Relaxed structures: Hg0.1875Zn0.6875Cd0.125Te/InAs0.25P0.4375Sb0.3125 on CdSe0.75Te0.25(110)

Each layer is strained to the substrate's lattice, and an alloy is one quasirandom cell.

Bulk Hg0.1875Zn0.6875Cd0.125Te, strained in its (110) plane (2 Cd, 3 Hg, 16 Te and 11 Zn atoms), relaxed in r2SCAN+rVV10:
32
Lattice="8.795 0 0 0 12.438 0 0 0 8.8085" pbc="T T T"
Zn 4.413 0.029 1.042
Hg 8.781 0.033 1.05
Te 2.296 4.641 0.985
Zn 4.424 6.182 1.035
Cd 8.768 6.194 1.038
Te 2.304 10.884 0.996
Te 6.489 10.851 0.994
Te 6.5 4.541 1.098
Te 4.498 1.433 3.307
Hg 2.237 3.108 3.344
Zn 6.552 3.104 3.347
Te 4.407 7.551 3.301
Hg 2.245 9.342 3.343
Cd 6.556 9.339 3.346
Te 8.69 1.555 3.411
Te 8.79 7.67 3.408
Te 6.58 4.661 5.523
Zn 4.411 0.03 5.554
Zn 8.78 0.032 5.565
Te 2.203 4.757 5.624
Zn 4.416 6.19 5.558
Zn 8.768 6.192 5.573
Te 2.207 11.006 5.61
Te 6.588 10.977 5.619
Te 0.003 1.703 7.604
Te 8.789 7.891 7.609
Te 4.399 1.581 7.691
Zn 2.24 3.111 7.668
Zn 6.559 3.117 7.676
Te 4.411 7.77 7.69
Zn 2.24 9.332 7.664
Zn 6.561 9.324 7.666

Bulk InAs0.25P0.4375Sb0.3125, strained in its (110) plane (4 As, 16 In, 7 P and 5 Sb atoms), relaxed in r2SCAN+rVV10:
32
Lattice="8.795 0 0 0 12.438 0 0 0 8.5972" pbc="T T T"
In 4.456 0.008 1.011
As 2.162 4.573 1.04
P 6.632 4.558 1.05
In 8.755 6.093 0.963
As 2.172 11.001 1.041
P 6.627 11.013 1.015
In 8.741 0.069 1.064
In 4.435 5.947 1.066
In 2.133 2.98 3.121
In 6.592 9.492 3.05
As 4.417 1.577 3.189
P 8.771 1.571 3.182
In 6.664 3.107 3.22
Sb 4.412 7.771 3.177
Sb 8.774 7.781 3.199
In 2.194 9.498 3.231
In 4.316 0.132 5.441
In 0.059 0.195 5.373
Sb 2.177 4.599 5.394
P 6.651 4.555 5.405
In 4.573 6.068 5.373
As 2.159 11.005 5.422
Sb 6.614 10.979 5.401
In 8.653 6.211 5.518
In 6.607 3.047 7.533
In 2.053 9.348 7.536
P 4.422 1.585 7.564
P 8.777 1.579 7.557
In 2.199 2.918 7.613
Sb 4.408 7.771 7.563
P 8.769 7.762 7.58
In 6.729 9.338 7.666

A superlattice of the two layers (8 As, 4 Cd, 6 Hg, 32 In, 14 P, 10 Sb, 32 Te and 22 Zn atoms), relaxed in r2SCAN:
128
Lattice="8.795 0 0 0 12.438 0 0 0 34.8115" pbc="T T T"
Hg 8.761 0.249 0.822
Zn 4.431 0.134 0.88
Cd 8.777 6.316 0.947
Te 2.268 10.993 1.029
Te 6.527 10.949 1.099
Te 6.554 4.539 1.176
Te 2.249 4.629 1.151
Zn 4.42 6.117 1.202
Te 4.501 1.42 3.289
Te 8.68 1.496 3.405
Zn 6.571 3.068 3.422
Te 4.404 7.571 3.402
Te 0 7.672 3.408
Cd 6.566 9.35 3.407
Hg 2.239 9.374 3.352
Hg 2.215 3.04 3.493
Zn 4.408 0.039 5.556
Zn 8.774 0.024 5.587
Te 6.577 4.664 5.567
Zn 4.41 6.198 5.636
Zn 8.761 6.202 5.59
Te 2.207 11.007 5.647
Te 2.196 4.764 5.697
Te 6.579 10.98 5.678
Te 8.792 1.699 7.633
Te 8.784 7.9 7.636
Te 4.398 1.585 7.712
Zn 2.233 3.105 7.732
Zn 6.56 3.125 7.729
Zn 2.235 9.344 7.717
Zn 6.56 9.34 7.733
Te 4.409 7.783 7.754
Te 2.287 4.644 9.845
Zn 4.408 0.037 9.876
Hg 8.78 0.053 9.909
Zn 4.418 6.181 9.881
Cd 8.764 6.21 9.879
Te 2.297 10.894 9.861
Te 6.488 10.866 9.865
Te 6.5 4.549 9.96
Te 4.494 1.444 12.144
Te 4.4 7.563 12.128
Hg 2.241 3.13 12.214
Zn 6.549 3.121 12.219
Cd 6.551 9.346 12.217
Hg 2.251 9.375 12.235
Te 8.69 1.572 12.28
Te 8.794 7.691 12.252
Zn 4.413 0.032 14.38
Zn 8.763 0.029 14.415
Te 6.58 4.658 14.413
Zn 4.417 6.204 14.367
Zn 8.75 6.208 14.405
Te 2.191 4.773 14.49
Te 2.196 11.012 14.515
Te 6.585 10.968 14.494
Te 4.421 7.883 16.439
Te 4.415 1.658 16.476
Te 8.773 1.653 16.509
Te 8.765 7.875 16.489
Zn 2.196 3.135 16.56
Zn 6.596 3.218 16.684
Zn 2.194 9.415 16.677
Zn 6.596 9.481 16.697
As 2.195 4.543 18.509
P 6.601 10.941 18.541
P 6.601 4.554 18.615
In 4.429 5.979 18.598
In 8.764 5.978 18.647
As 2.193 10.904 18.626
In 4.44 12.342 18.756
In 8.751 12.36 18.791
In 2.146 2.986 20.625
In 6.595 9.456 20.592
Sb 4.411 7.752 20.741
As 4.414 1.574 20.818
P 8.776 1.571 20.775
In 6.65 3.104 20.777
Sb 8.777 7.757 20.803
In 2.197 9.469 20.834
Sb 2.17 4.574 22.933
In 4.57 6.035 22.937
Sb 6.624 10.961 22.943
In 0.062 0.196 22.966
P 6.652 4.533 22.978
As 2.157 10.995 23.006
In 4.323 0.108 23.051
In 8.65 6.189 23.112
P 8.778 1.579 25.136
In 6.603 3.038 25.106
Sb 4.409 7.75 25.129
In 2.055 9.331 25.104
P 4.423 1.575 25.157
In 2.204 2.915 25.168
P 8.769 7.75 25.161
In 6.728 9.325 25.214
In 8.758 6.087 27.143
In 8.744 0.054 27.222
As 2.169 4.571 27.196
P 6.631 4.56 27.21
As 2.175 10.987 27.198
P 6.629 10.999 27.163
In 4.457 12.434 27.196
In 4.439 5.956 27.265
In 6.601 9.489 29.202
P 8.771 1.565 29.325
In 2.138 2.969 29.269
As 4.421 1.571 29.368
In 6.661 3.104 29.365
Sb 4.426 7.766 29.399
Sb 8.773 7.765 29.38
In 2.198 9.475 29.368
In 0.078 0.192 31.511
Sb 2.195 4.614 31.528
P 6.64 4.569 31.54
As 2.175 11.003 31.54
Sb 6.614 10.996 31.542
In 4.315 0.131 31.623
In 4.573 6.088 31.631
In 8.663 6.196 31.711
P 0.01 1.674 33.609
In 6.56 2.977 33.572
In 2.114 9.267 33.557
In 2.263 2.918 33.718
P 0.001 7.8 33.712
In 6.689 9.215 33.68
P 4.418 1.519 33.785
Sb 4.4 7.653 33.92
